Relaxed point defects in Ca5Al9 (R-3m)

Each is one defect in a periodic cell, named by the atoms that it adds and removes. Nearby atoms may have rearranged, and its site needn't be the most stable one. Unless it was free, the lattice is the bulk crystal's, which may come from another functional.

One interstitial N atom (Al36Ca20N), relaxed in r2SCAN with the lattice free:
57
Lattice="-5.6276 -9.7436 -0.0011 -5.6276 9.7436 0.0011 0 -25.9845 -11.4701" pbc="T T T"
Ca -2.807 -21.086 -11.446
Al -8.435 -27.437 -10.219
Al -5.612 -32.475 -10.131
Al -2.807 -27.613 -10.128
Al -5.63 -22.732 -10.13
Ca -2.807 -24.384 -9.756
Ca -5.621 -29.227 -9.738
Ca -8.435 -24.334 -9.716
Ca -5.622 -19.483 -9.737
Al -5.618 -24.388 -8.017
Al -7.054 -21.89 -8.008
Al -4.179 -21.894 -8.036
Al -8.435 -19.517 -8.024
Al -2.807 -19.519 -8.034
Al -9.877 -17.039 -8.03
Al -6.993 -17.039 -8.03
Al -4.251 -17.042 -8.005
Al -1.364 -17.042 -8.005
Al -5.625 -14.645 -8.016
Al -7.063 -12.15 -8.035
Al -4.188 -12.146 -8.007
Ca -8.435 -14.589 -6.351
Ca -5.603 -19.487 -6.318
Ca -2.807 -14.613 -6.31
Ca -5.639 -9.744 -6.317
Al -2.807 -17.873 -5.762
Al -5.63 -22.733 -5.745
Al -8.435 -17.85 -5.726
Al -5.612 -12.99 -5.743
Ca -5.639 -16.236 -5.17
Ca -2.807 -11.367 -5.177
Ca -5.603 -6.492 -5.169
Ca -8.435 -11.39 -5.136
Al -7.063 -13.829 -3.452
Al -4.188 -13.833 -3.48
Al -5.625 -11.335 -3.471
Al -9.877 -8.94 -3.457
Al -6.993 -8.94 -3.457
Al -4.251 -8.937 -3.482
Al -1.364 -8.937 -3.482
Al -8.435 -6.463 -3.463
Al -2.807 -6.461 -3.453
Al -7.054 -4.09 -3.479
Al -4.179 -4.086 -3.451
Al -5.618 -1.591 -3.47
Ca -8.435 -1.646 -1.771
Ca -5.622 -6.496 -1.75
Ca -2.807 -1.595 -1.731
Ca -5.621 3.247 -1.749
Al -5.63 -3.248 -1.357
Al -2.807 1.634 -1.359
Al -5.612 6.495 -1.355
Al -8.435 1.457 -1.268
Ca -2.807 -4.894 -0.041
Ca -11.044 0.002 -0.008
N -8.435 0.002 -0.008
Ca -5.826 0.002 -0.008
